Relaxed structures from a DFT study of S on W's site in free-standing monolayer 2H-WS2

They can include metastable forms and reference structures, such as a clean host or a free molecule. Learned potentials proposed many of the starting structures, and made any amorphous part.

A slab (S163W80, charge +2), relaxed in r2SCAN+rVV10:
243
Lattice="28.5298 0 0 -14.2649 24.7075 0 0 0 19" pbc="T T F"
S 3.204 1.85 7.927
S 6.368 1.844 7.936
S 9.528 1.839 7.935
S 12.689 1.836 7.936
S 15.85 1.833 7.936
S 19.012 1.833 7.935
S 22.183 1.831 7.936
S -0.028 1.936 7.941
S -1.583 4.643 7.924
S 1.613 4.617 7.932
S 4.781 4.593 7.936
S 7.946 4.587 7.935
S 11.108 4.582 7.936
S 14.271 4.581 7.936
S 17.436 4.58 7.935
S 20.604 4.577 7.939
S 23.772 4.571 7.939
S -3.176 7.337 7.938
S 0.009 7.346 7.937
S 3.187 7.342 7.934
S 6.356 7.332 7.935
S 9.522 7.329 7.936
S 12.689 7.326 7.936
S 15.854 7.324 7.936
S 19.02 7.323 7.936
S 22.187 7.323 7.936
S -4.759 10.072 7.936
S -1.585 10.075 7.936
S 1.59 10.076 7.936
S 4.763 10.075 7.936
S 7.934 10.071 7.936
S 11.102 10.068 7.936
S 14.269 10.068 7.936
S 17.437 10.067 7.935
S 20.604 10.066 7.937
S -6.34 12.811 7.936
S -3.172 12.812 7.937
S -0.002 12.813 7.937
S 3.17 12.813 7.936
S 6.34 12.809 7.935
S 9.513 12.81 7.936
S 12.684 12.81 7.935
S 15.852 12.81 7.936
S 19.019 12.81 7.937
S 7.916 15.545 7.935
S 11.093 15.548 7.935
S -7.922 15.55 7.936
S -4.755 15.555 7.937
S -1.587 15.555 7.936
S 1.579 15.553 7.936
S 4.746 15.55 7.936
S 14.266 15.555 7.939
S 17.437 15.554 7.934
S -9.499 18.288 7.938
S -6.332 18.297 7.934
S -3.169 18.299 7.937
S -0.006 18.299 7.936
S 3.158 18.295 7.936
S 6.319 18.286 7.934
S 9.484 18.275 7.936
S 12.677 18.295 7.936
S 15.844 18.302 7.939
S -11.035 21.015 7.923
S -7.899 21.042 7.937
S -4.744 21.047 7.936
S -1.584 21.046 7.936
S 1.575 21.043 7.936
S 4.73 21.037 7.934
S 7.882 21.022 7.933
S 11.023 20.991 7.926
S -12.602 23.715 7.941
S 12.542 23.713 7.942
S -9.46 23.796 7.932
S -6.313 23.797 7.934
S -3.159 23.795 7.936
S -0.002 23.794 7.935
S 3.155 23.791 7.935
S 6.304 23.784 7.936
S 9.425 23.758 7.926
S 25.386 1.8 7.965
S 14.252 21.085 7.965
W 3.248 0.002 9.5
W 6.375 0.009 9.5
W 9.528 0.008 9.5
W 12.685 0.005 9.5
W 15.844 0.002 9.5
W 18.999 0.001 9.5
S 0.65 0.373 9.502
W 20.598 2.743 9.5
W 23.777 2.733 9.5
W -1.595 2.849 9.5
W 1.626 2.811 9.5
W 4.787 2.764 9.5
W 7.948 2.758 9.5
W 11.108 2.752 9.5
W 14.27 2.751 9.5
W 17.433 2.75 9.5
W -3.177 5.507 9.5
W 0.016 5.518 9.5
W 3.195 5.516 9.5
W 6.362 5.504 9.5
W 9.526 5.5 9.5
W 12.689 5.497 9.5
W 15.854 5.494 9.5
W 19.019 5.494 9.5
W 22.191 5.495 9.5
W -4.762 8.244 9.5
W 4.771 8.248 9.5
W 7.938 8.244 9.5
W 11.105 8.24 9.5
W 14.271 8.24 9.5
W 17.437 8.239 9.5
W 20.605 8.236 9.5
W -1.585 8.251 9.5
W 1.598 8.251 9.5
W -6.343 10.984 9.5
W -3.171 10.983 9.5
W 0.002 10.986 9.5
W 3.174 10.986 9.5
W 6.347 10.983 9.5
W 9.518 10.983 9.5
W 12.685 10.983 9.5
W 15.854 10.981 9.5
W 19.02 10.981 9.5
W -7.924 13.723 9.5
W -4.757 13.725 9.5
W -1.588 13.727 9.5
W 1.583 13.725 9.5
W 4.754 13.723 9.5
W 7.923 13.72 9.5
W 11.098 13.722 9.5
W 14.267 13.724 9.5
W 17.435 13.726 9.5
W -6.339 16.469 9.5
W -3.171 16.469 9.5
W -0.004 16.469 9.5
W 3.162 16.466 9.5
W 6.33 16.46 9.5
W 9.5 16.453 9.5
W 12.674 16.467 9.5
W 15.855 16.47 9.5
W 19.023 16.461 9.5
W -11.084 19.203 9.5
W -7.912 19.209 9.5
W -4.751 19.216 9.5
W -1.587 19.216 9.5
W 1.576 19.213 9.5
W 4.739 19.208 9.5
W 7.897 19.195 9.5
W 11.072 19.182 9.5
W 14.255 19.225 9.5
W -12.595 21.901 9.5
W 6.307 21.949 9.5
W 9.457 21.932 9.499
W 12.558 21.937 9.499
W -9.478 21.963 9.5
W -6.321 21.966 9.5
W -3.163 21.963 9.5
W -0.003 21.963 9.5
W 3.155 21.959 9.5
W 11.012 24.615 9.499
W 7.884 24.705 9.5
S 25.386 1.8 11.034
S 14.251 21.085 11.034
S 6.368 1.844 11.064
S 9.528 1.839 11.064
S 12.689 1.836 11.064
S 15.85 1.833 11.064
S 19.012 1.833 11.065
S 22.183 1.83 11.064
S -0.028 1.937 11.059
S 3.204 1.85 11.072
S -1.583 4.643 11.076
S 1.613 4.617 11.068
S 4.781 4.593 11.064
S 7.946 4.587 11.065
S 11.108 4.582 11.064
S 14.271 4.581 11.064
S 17.436 4.58 11.064
S 20.604 4.577 11.061
S 23.772 4.57 11.061
S -3.176 7.337 11.063
S 0.009 7.346 11.063
S 3.188 7.341 11.065
S 6.356 7.332 11.064
S 9.522 7.329 11.064
S 12.689 7.326 11.064
S 15.854 7.323 11.064
S 19.02 7.323 11.064
S 22.187 7.323 11.064
S -4.759 10.072 11.064
S -1.585 10.075 11.064
S 1.59 10.076 11.065
S 4.763 10.074 11.064
S 7.934 10.071 11.064
S 11.102 10.068 11.064
S 14.269 10.068 11.064
S 17.437 10.067 11.065
S 20.604 10.066 11.064
S -6.34 12.811 11.065
S -3.172 12.812 11.064
S -0.002 12.813 11.064
S 3.17 12.813 11.065
S 6.34 12.809 11.065
S 9.513 12.81 11.064
S 12.684 12.81 11.064
S 15.852 12.81 11.064
S 19.019 12.81 11.064
S 7.916 15.545 11.065
S 11.093 15.548 11.065
S -7.922 15.55 11.064
S -4.755 15.555 11.064
S -1.587 15.555 11.065
S 1.579 15.553 11.064
S 4.746 15.55 11.065
S 14.266 15.555 11.061
S 17.437 15.554 11.067
S -9.499 18.288 11.063
S -6.332 18.298 11.067
S -3.169 18.299 11.064
S -0.006 18.299 11.064
S 3.158 18.295 11.064
S 6.319 18.286 11.066
S 9.485 18.276 11.063
S 12.677 18.296 11.064
S 15.844 18.302 11.061
S -11.036 21.015 11.077
S -7.899 21.043 11.063
S -4.744 21.047 11.065
S -1.584 21.046 11.065
S 1.575 21.043 11.065
S 4.731 21.037 11.066
S 7.882 21.023 11.066
S 11.023 20.991 11.073
S -12.602 23.715 11.059
S 12.543 23.713 11.055
S -9.46 23.796 11.068
S -6.313 23.797 11.065
S -3.159 23.795 11.064
S -0.002 23.794 11.065
S 3.155 23.791 11.065
S 6.305 23.784 11.063
S 9.426 23.758 11.072

A slab (S73W35, charge +1, net moment 1 μB), relaxed in rev-vdW-DF2:
108
Lattice="19.0394 0 0 -9.5197 16.4886 0 0 0 19" pbc="T T F"
S 3.196 1.846 7.917
S 6.364 1.842 7.923
S 9.527 1.837 7.922
S 12.694 1.833 7.923
S 15.883 1.813 7.945
S -0.029 1.944 7.923
S -1.589 4.638 7.913
S 1.606 4.62 7.918
S 4.777 4.591 7.923
S 7.945 4.587 7.922
S 11.112 4.583 7.924
S 14.28 4.579 7.926
S -3.177 7.339 7.922
S 0.003 7.346 7.923
S 3.18 7.338 7.921
S 6.355 7.332 7.922
S 9.525 7.331 7.924
S 12.695 7.329 7.921
S -4.753 10.068 7.921
S -1.586 10.077 7.92
S 1.58 10.075 7.92
S 4.747 10.065 7.921
S 7.934 10.075 7.922
S 11.106 10.076 7.925
S -6.299 12.795 7.911
S -3.157 12.819 7.921
S -0.005 12.82 7.92
S 3.149 12.811 7.918
S 6.296 12.785 7.916
S 9.511 12.846 7.943
S -7.854 15.493 7.925
S 4.7 15.549 7.917
S 7.835 15.515 7.943
S -4.717 15.57 7.917
S -1.575 15.574 7.92
S 1.571 15.567 7.921
W 6.371 0.006 9.499
W 9.519 0.003 9.5
W 12.665 -0.001 9.5
S 0.653 0.375 9.502
W 14.284 2.741 9.5
W -1.607 2.834 9.501
W 1.616 2.816 9.5
W 4.783 2.762 9.5
W 7.946 2.757 9.5
W 11.111 2.751 9.5
W -3.178 5.514 9.501
W 0.01 5.521 9.501
W 3.19 5.515 9.501
W 6.361 5.503 9.5
W 9.527 5.5 9.5
W 12.696 5.5 9.5
W -4.761 8.244 9.5
W 4.763 8.242 9.5
W 7.938 8.247 9.5
W 11.112 8.245 9.5
W -1.589 8.252 9.501
W 1.591 8.25 9.501
W -6.335 10.98 9.5
W -3.168 10.987 9.5
W -0.004 10.991 9.5
W 3.161 10.984 9.5
W 6.331 10.968 9.499
W 9.516 10.998 9.499
W -7.871 13.678 9.499
W -4.735 13.737 9.499
W -1.58 13.741 9.499
W 1.573 13.734 9.5
W 4.724 13.719 9.499
W 7.851 13.728 9.499
W 6.295 16.422 9.498
W -6.273 16.48 9.5
S 3.196 1.846 11.083
S 6.364 1.841 11.077
S 9.527 1.837 11.077
S 12.694 1.833 11.077
S 15.883 1.812 11.055
S -0.028 1.944 11.079
S -1.589 4.638 11.089
S 1.606 4.62 11.083
S 4.777 4.591 11.077
S 7.945 4.587 11.078
S 11.112 4.583 11.076
S 14.279 4.579 11.075
S -3.177 7.339 11.079
S 0.003 7.346 11.079
S 3.18 7.338 11.08
S 6.355 7.332 11.077
S 9.525 7.331 11.076
S 12.694 7.329 11.079
S -4.753 10.069 11.078
S -1.586 10.078 11.08
S 1.58 10.076 11.08
S 4.748 10.066 11.079
S 7.934 10.076 11.077
S 11.105 10.076 11.074
S -6.299 12.795 11.088
S -3.157 12.819 11.078
S -0.004 12.82 11.079
S 3.149 12.811 11.08
S 6.297 12.785 11.082
S 9.51 12.846 11.055
S -7.853 15.494 11.075
S 4.701 15.549 11.082
S 7.836 15.515 11.053
S -4.716 15.569 11.083
S -1.575 15.574 11.079
S 1.571 15.567 11.079

A slab (S163W80, charge +1, net moment 1 μB), relaxed in r2SCAN+rVV10:
243
Lattice="28.5298 0 0 -14.2649 24.7075 0 0 0 19" pbc="T T F"
S 3.198 1.847 7.93
S 6.364 1.842 7.936
S 9.526 1.837 7.936
S 12.688 1.834 7.936
S 15.851 1.833 7.937
S 19.014 1.831 7.937
S 22.183 1.829 7.937
S -0.026 1.938 7.941
S -1.587 4.641 7.929
S 1.609 4.62 7.932
S 4.777 4.591 7.937
S 7.942 4.585 7.936
S 11.107 4.582 7.936
S 14.271 4.58 7.936
S 17.436 4.578 7.936
S 20.604 4.577 7.938
S 23.773 4.574 7.94
S -3.177 7.342 7.937
S 0.007 7.347 7.937
S 3.185 7.341 7.936
S 6.354 7.331 7.936
S 9.521 7.328 7.936
S 12.688 7.325 7.936
S 15.854 7.324 7.937
S 19.02 7.323 7.937
S 22.187 7.324 7.937
S -4.758 10.073 7.936
S -1.585 10.076 7.937
S 1.589 10.077 7.936
S 4.762 10.074 7.936
S 7.932 10.071 7.936
S 11.102 10.069 7.936
S 14.269 10.068 7.937
S 17.437 10.067 7.937
S 20.604 10.067 7.937
S -6.34 12.811 7.936
S -3.171 12.814 7.937
S -0.001 12.814 7.937
S 3.169 12.813 7.936
S 6.34 12.81 7.936
S 9.512 12.811 7.937
S 12.683 12.811 7.936
S 15.852 12.811 7.937
S 19.02 12.81 7.937
S 7.916 15.546 7.935
S -7.92 15.55 7.936
S -4.754 15.554 7.937
S -1.587 15.555 7.936
S 1.58 15.554 7.936
S 4.747 15.551 7.936
S 11.093 15.551 7.937
S 14.266 15.554 7.938
S 17.437 15.553 7.936
S -9.496 18.286 7.936
S -6.331 18.296 7.935
S -3.168 18.299 7.937
S -0.005 18.299 7.936
S 3.158 18.295 7.936
S 6.32 18.288 7.935
S 9.485 18.278 7.935
S 12.675 18.295 7.936
S 15.848 18.299 7.939
S -11.041 21.013 7.927
S -7.899 21.041 7.936
S -4.743 21.045 7.936
S -1.584 21.046 7.936
S 1.576 21.043 7.936
S 4.733 21.037 7.935
S 7.885 21.024 7.932
S 11.033 20.999 7.932
S -12.603 23.717 7.942
S 12.565 23.726 7.948
S -9.46 23.791 7.931
S -6.315 23.795 7.935
S -3.159 23.794 7.936
S -0.001 23.793 7.936
S 3.157 23.79 7.935
S 6.308 23.783 7.935
S 9.437 23.763 7.932
S 25.377 1.809 7.963
S 14.254 21.07 7.961
W 6.372 0.007 9.5
W 9.527 0.006 9.5
W 12.685 0.004 9.5
W 15.845 0.001 9.5
W 19.001 -0.002 9.5
S 0.658 0.378 9.501
W 14.27 2.75 9.5
W 17.434 2.748 9.5
W 20.601 2.745 9.5
W 23.774 2.736 9.5
W -1.601 2.838 9.501
W 1.618 2.817 9.5
W 4.784 2.762 9.5
W 7.945 2.755 9.5
W 11.107 2.752 9.5
W -3.179 5.515 9.501
W 0.013 5.522 9.501
W 3.193 5.515 9.501
W 6.359 5.502 9.5
W 9.524 5.499 9.5
W 12.689 5.496 9.5
W 15.854 5.494 9.5
W 19.019 5.493 9.5
W 22.189 5.494 9.5
W -4.762 8.246 9.5
W 4.769 8.247 9.5
W 7.937 8.243 9.5
W 11.104 8.241 9.5
W 14.27 8.239 9.5
W 17.437 8.238 9.5
W 20.604 8.238 9.5
W -1.586 8.252 9.501
W 1.596 8.252 9.501
W -6.342 10.984 9.5
W -3.172 10.986 9.5
W 0.002 10.987 9.5
W 3.174 10.986 9.5
W 6.346 10.984 9.5
W 9.516 10.983 9.5
W 12.685 10.983 9.5
W 15.853 10.982 9.5
W 19.02 10.981 9.5
W -7.924 13.723 9.5
W -4.756 13.726 9.5
W -1.587 13.727 9.5
W 1.583 13.726 9.5
W 4.753 13.724 9.5
W 7.924 13.721 9.5
W 11.097 13.724 9.5
W 14.267 13.725 9.5
W 17.436 13.725 9.5
W -9.505 16.461 9.5
W -6.337 16.468 9.5
W -3.17 16.47 9.5
W -0.004 16.469 9.5
W 3.163 16.467 9.5
W 6.33 16.461 9.5
W 9.499 16.456 9.5
W 12.677 16.468 9.5
W 15.853 16.469 9.5
W -11.078 19.198 9.5
W -7.912 19.208 9.5
W -4.75 19.215 9.5
W -1.586 19.216 9.5
W 1.577 19.213 9.5
W 4.739 19.208 9.5
W 7.9 19.198 9.5
W 11.07 19.183 9.499
W 14.257 19.219 9.499
W -12.61 21.9 9.499
W 6.311 21.95 9.5
W 9.459 21.933 9.499
W 12.583 21.947 9.499
W -9.477 21.959 9.499
W -6.321 21.964 9.5
W -3.163 21.963 9.5
W -0.003 21.962 9.5
W 3.156 21.959 9.5
W 11.034 24.629 9.499
W -11.016 24.7 9.5
W 7.884 24.702 9.5
S 25.377 1.808 11.037
S 14.254 21.07 11.037
S 12.567 23.726 11.048
S 3.198 1.847 11.07
S 6.364 1.842 11.063
S 9.526 1.837 11.064
S 12.688 1.834 11.064
S 15.851 1.833 11.063
S 19.014 1.831 11.063
S 22.183 1.828 11.064
S -0.027 1.938 11.06
S -1.588 4.64 11.073
S 1.609 4.62 11.069
S 4.777 4.591 11.064
S 7.942 4.585 11.064
S 11.107 4.582 11.064
S 14.271 4.58 11.064
S 17.436 4.578 11.064
S 20.604 4.577 11.062
S 23.772 4.574 11.061
S -3.177 7.342 11.064
S 0.007 7.347 11.064
S 3.185 7.341 11.065
S 6.354 7.331 11.064
S 9.521 7.328 11.064
S 12.688 7.325 11.064
S 15.854 7.324 11.064
S 19.02 7.323 11.064
S 22.187 7.324 11.063
S -4.758 10.073 11.064
S -1.585 10.076 11.064
S 1.589 10.077 11.064
S 4.762 10.074 11.064
S 7.933 10.071 11.064
S 11.101 10.069 11.064
S 14.269 10.068 11.064
S 17.437 10.067 11.064
S 20.604 10.067 11.064
S -6.34 12.811 11.065
S -3.171 12.814 11.064
S -0.001 12.814 11.064
S 3.17 12.813 11.064
S 6.34 12.81 11.064
S 9.512 12.811 11.063
S 12.683 12.811 11.064
S 15.852 12.811 11.064
S 19.02 12.81 11.064
S 7.916 15.546 11.064
S -7.92 15.55 11.064
S -4.754 15.554 11.064
S -1.587 15.556 11.064
S 1.58 15.554 11.064
S 4.747 15.551 11.064
S 11.093 15.551 11.063
S 14.266 15.555 11.062
S 17.436 15.553 11.065
S -9.496 18.286 11.064
S -6.331 18.297 11.066
S -3.168 18.299 11.064
S -0.005 18.299 11.064
S 3.158 18.295 11.064
S 6.32 18.288 11.065
S 9.486 18.279 11.064
S 12.674 18.296 11.063
S 15.848 18.3 11.06
S -11.041 21.014 11.072
S -7.9 21.041 11.063
S -4.743 21.046 11.064
S -1.584 21.046 11.064
S 1.576 21.043 11.064
S 4.733 21.037 11.065
S 7.886 21.025 11.067
S 11.033 20.999 11.066
S -12.603 23.717 11.057
S -9.46 23.79 11.069
S -6.315 23.795 11.064
S -3.159 23.794 11.064
S -0.001 23.793 11.064
S 3.157 23.79 11.064
S 6.308 23.783 11.064
S 9.438 23.763 11.067

A slab (S73W35), relaxed in rev-vdW-DF2:
108
Lattice="19.0394 0 0 -9.5197 16.4886 0 0 0 19" pbc="T T F"
S 3.185 1.839 7.926
S 6.358 1.838 7.924
S 9.525 1.835 7.924
S 12.691 1.831 7.924
S 15.868 1.819 7.937
S -0.029 1.946 7.924
S -1.594 4.632 7.92
S 1.601 4.628 7.914
S 4.771 4.587 7.924
S 7.941 4.585 7.924
S 11.109 4.582 7.924
S 14.279 4.582 7.926
S -3.176 7.342 7.92
S 0.002 7.348 7.921
S 3.178 7.34 7.922
S 6.352 7.332 7.924
S 9.523 7.33 7.924
S 12.693 7.328 7.923
S -4.75 10.067 7.92
S -1.584 10.078 7.921
S 1.582 10.078 7.921
S 4.749 10.069 7.92
S 7.931 10.075 7.924
S 11.108 10.075 7.926
S -6.305 12.793 7.92
S -3.156 12.816 7.921
S -0.001 12.82 7.921
S 3.155 12.814 7.919
S 6.309 12.795 7.922
S 9.509 12.832 7.937
S -7.85 15.491 7.925
S -4.712 15.561 7.914
S -1.574 15.571 7.922
S 1.575 15.566 7.92
S 4.715 15.555 7.922
S 7.868 15.535 7.958
W 6.369 0.002 9.5
W 9.521 0 9.5
S 0.681 0.392 9.5
W 14.28 2.744 9.5
W -1.622 2.815 9.5
W 1.596 2.831 9.5
W 4.777 2.758 9.5
W 7.942 2.753 9.5
W 11.109 2.751 9.5
W -3.181 5.521 9.5
W 0.008 5.525 9.5
W 3.186 5.515 9.5
W 6.355 5.501 9.5
W 9.525 5.499 9.5
W 12.694 5.498 9.5
W -4.759 8.245 9.5
W 4.761 8.246 9.5
W 7.937 8.246 9.5
W 11.108 8.244 9.5
W -1.588 8.253 9.5
W 1.589 8.254 9.5
W -6.328 10.974 9.5
W -3.167 10.987 9.5
W -0.001 10.992 9.5
W 3.164 10.987 9.5
W 6.329 10.972 9.5
W 9.516 10.995 9.5
W -7.894 13.676 9.5
W -4.73 13.733 9.5
W -1.578 13.738 9.5
W 1.577 13.735 9.5
W 4.729 13.723 9.499
W 7.881 13.739 9.499
W 6.319 16.443 9.499
W -6.27 16.455 9.5
W 3.147 16.484 9.5
S 7.87 15.536 11.039
S 3.185 1.839 11.074
S 6.359 1.838 11.076
S 9.525 1.835 11.075
S 12.691 1.831 11.075
S 15.868 1.818 11.062
S -0.029 1.946 11.076
S -1.594 4.632 11.08
S 1.601 4.628 11.086
S 4.771 4.587 11.076
S 7.941 4.585 11.076
S 11.109 4.582 11.076
S 14.279 4.582 11.074
S -3.176 7.342 11.08
S 0.002 7.348 11.078
S 3.178 7.34 11.078
S 6.352 7.332 11.075
S 9.523 7.33 11.076
S 12.693 7.328 11.076
S -4.75 10.067 11.079
S -1.584 10.078 11.078
S 1.582 10.078 11.079
S 4.749 10.069 11.079
S 7.931 10.075 11.075
S 11.108 10.075 11.073
S -6.305 12.793 11.08
S -3.155 12.816 11.078
S -0.001 12.82 11.079
S 3.155 12.814 11.08
S 6.31 12.795 11.076
S 9.509 12.832 11.062
S -7.85 15.491 11.075
S -4.711 15.561 11.086
S -1.574 15.571 11.078
S 1.575 15.566 11.079
S 4.716 15.555 11.076

A slab (S163W80), relaxed in r2SCAN+rVV10:
243
Lattice="28.5298 0 0 -14.2649 24.7075 0 0 0 19" pbc="T T F"
S 3.186 1.84 7.938
S 6.357 1.837 7.937
S 9.522 1.834 7.937
S 12.686 1.833 7.937
S 15.85 1.831 7.937
S 19.015 1.83 7.938
S 22.182 1.828 7.939
S -0.032 1.942 7.944
S -1.593 4.636 7.935
S 1.601 4.629 7.929
S 4.769 4.587 7.938
S 7.937 4.582 7.937
S 11.103 4.58 7.937
S 14.269 4.578 7.937
S 17.435 4.577 7.937
S 20.603 4.577 7.938
S 23.772 4.58 7.94
S -3.177 7.347 7.935
S 3.181 7.343 7.937
S 6.35 7.329 7.937
S 9.517 7.326 7.937
S 12.685 7.324 7.937
S 15.852 7.322 7.937
S 19.02 7.322 7.937
S 22.187 7.325 7.937
S 0.003 7.351 7.936
S -4.758 10.076 7.936
S -1.587 10.08 7.937
S 1.588 10.08 7.936
S 4.76 10.075 7.936
S 7.93 10.07 7.937
S 11.099 10.068 7.937
S 14.268 10.067 7.937
S 17.436 10.066 7.937
S 20.604 10.068 7.937
S -6.339 12.812 7.936
S -3.17 12.816 7.936
S -0.001 12.817 7.936
S 3.169 12.815 7.936
S 6.34 12.812 7.936
S 9.511 12.811 7.937
S 12.681 12.811 7.937
S 15.851 12.81 7.937
S 19.021 12.81 7.937
S -7.918 15.549 7.936
S 7.917 15.549 7.936
S -4.751 15.554 7.936
S -1.585 15.557 7.936
S 1.581 15.556 7.936
S 4.748 15.553 7.936
S 11.092 15.553 7.938
S 14.265 15.554 7.938
S 17.437 15.552 7.937
S -9.491 18.283 7.935
S -6.327 18.294 7.935
S -3.165 18.298 7.936
S -0.002 18.299 7.936
S 3.161 18.297 7.936
S 6.324 18.291 7.936
S 9.488 18.284 7.935
S 12.674 18.296 7.939
S 15.852 18.298 7.94
S -11.046 21.01 7.935
S -7.897 21.034 7.936
S -4.741 21.042 7.936
S -1.582 21.045 7.936
S 1.579 21.043 7.936
S 4.738 21.039 7.936
S 7.893 21.029 7.933
S 11.047 21.009 7.937
S -12.6 23.71 7.945
S -9.456 23.78 7.929
S -6.315 23.791 7.936
S -3.159 23.792 7.936
S 0 23.792 7.936
S 3.159 23.789 7.936
S 6.313 23.783 7.935
S 9.453 23.77 7.937
S 25.362 1.813 7.954
S 14.251 21.057 7.954
S 12.599 23.746 7.965
W 6.371 0.002 9.5
W 9.526 0.003 9.5
W 12.685 0.002 9.5
W 15.846 0 9.5
S 0.689 0.396 9.5
W 11.104 2.749 9.5
W 14.268 2.748 9.5
W 17.433 2.747 9.5
W 20.6 2.746 9.5
W 23.773 2.74 9.5
W -1.618 2.819 9.5
W 1.596 2.832 9.5
W 4.776 2.758 9.5
W 7.939 2.751 9.5
W -3.181 5.525 9.5
W 0.01 5.529 9.5
W 3.187 5.516 9.5
W 6.352 5.5 9.5
W 9.519 5.496 9.5
W 12.686 5.494 9.5
W 15.852 5.493 9.5
W 19.019 5.493 9.5
W 22.187 5.494 9.5
W -4.762 8.249 9.5
W 4.766 8.249 9.5
W 7.933 8.241 9.5
W 11.101 8.239 9.5
W 14.268 8.238 9.5
W 17.436 8.237 9.5
W 20.603 8.239 9.5
W -1.589 8.256 9.5
W 1.591 8.256 9.5
W -6.342 10.985 9.5
W -3.172 10.99 9.5
W 0.001 10.991 9.5
W 3.173 10.989 9.5
W 6.344 10.985 9.5
W 9.514 10.983 9.5
W 12.683 10.982 9.5
W 15.852 10.981 9.5
W 19.02 10.981 9.5
W -7.923 13.723 9.5
W -4.754 13.727 9.5
W -1.586 13.729 9.5
W 1.584 13.729 9.5
W 4.753 13.726 9.5
W 7.923 13.723 9.5
W 11.095 13.724 9.5
W 14.266 13.725 9.5
W 17.437 13.724 9.5
W -9.501 16.46 9.5
W -6.334 16.465 9.5
W -3.168 16.47 9.5
W -0.002 16.471 9.5
W 3.164 16.468 9.5
W 6.331 16.464 9.5
W 9.499 16.46 9.5
W 12.678 16.467 9.5
W 15.852 16.467 9.5
W -11.071 19.191 9.5
W -7.909 19.204 9.5
W -4.746 19.213 9.5
W -1.584 19.215 9.5
W 1.579 19.214 9.5
W 4.742 19.209 9.5
W 7.904 19.202 9.5
W 11.069 19.189 9.5
W 14.259 19.218 9.5
W -12.634 21.896 9.5
W 9.466 21.937 9.5
W -9.472 21.952 9.5
W -6.319 21.958 9.5
W -3.162 21.961 9.5
W -0.001 21.961 9.5
W 3.159 21.958 9.5
W 6.317 21.951 9.5
W 12.615 21.957 9.499
W -11.015 24.674 9.5
W 4.74 24.704 9.5
W 7.887 24.699 9.5
W 11.058 24.653 9.499
S 25.362 1.812 11.045
S 14.25 21.057 11.046
S 12.6 23.746 11.032
S 3.187 1.84 11.062
S 6.357 1.837 11.062
S 9.522 1.834 11.063
S 12.686 1.833 11.063
S 15.85 1.831 11.063
S 19.015 1.83 11.062
S 22.182 1.828 11.061
S -0.031 1.942 11.057
S -1.593 4.636 11.065
S 1.601 4.629 11.071
S 4.77 4.587 11.062
S 7.937 4.582 11.063
S 11.103 4.58 11.063
S 14.269 4.578 11.063
S 17.435 4.577 11.063
S 20.603 4.577 11.062
S 23.772 4.579 11.06
S -3.178 7.347 11.065
S 3.181 7.343 11.063
S 6.35 7.329 11.063
S 9.517 7.326 11.063
S 12.685 7.324 11.063
S 15.852 7.322 11.063
S 19.02 7.322 11.063
S 22.187 7.325 11.062
S 0.003 7.351 11.064
S -4.758 10.076 11.064
S -1.587 10.08 11.063
S 1.588 10.08 11.064
S 4.76 10.075 11.063
S 7.93 10.07 11.063
S 11.099 10.068 11.063
S 14.268 10.067 11.063
S 17.436 10.066 11.063
S 20.604 10.068 11.063
S -6.339 12.812 11.064
S -3.17 12.816 11.064
S -0.001 12.817 11.064
S 3.169 12.815 11.064
S 6.34 12.812 11.063
S 9.511 12.811 11.063
S 12.681 12.811 11.063
S 15.851 12.81 11.063
S 19.021 12.81 11.063
S -7.918 15.549 11.064
S 7.917 15.549 11.064
S -4.751 15.554 11.064
S -1.585 15.557 11.064
S 1.581 15.556 11.064
S 4.748 15.553 11.064
S 11.092 15.553 11.062
S 14.265 15.554 11.062
S 17.437 15.552 11.063
S -9.491 18.283 11.065
S -6.327 18.294 11.064
S -3.165 18.298 11.064
S -0.002 18.299 11.064
S 3.161 18.297 11.064
S 6.324 18.291 11.064
S 9.488 18.284 11.065
S 12.674 18.296 11.061
S 15.852 18.298 11.06
S -11.046 21.01 11.065
S -7.897 21.034 11.064
S -4.741 21.042 11.064
S -1.582 21.045 11.064
S 1.579 21.043 11.064
S 4.738 21.039 11.064
S 7.893 21.029 11.067
S 11.047 21.009 11.062
S -12.6 23.71 11.056
S -9.456 23.78 11.071
S -6.315 23.791 11.063
S -3.159 23.792 11.063
S 0 23.792 11.063
S 3.159 23.789 11.064
S 6.314 23.783 11.065
S 9.453 23.77 11.062
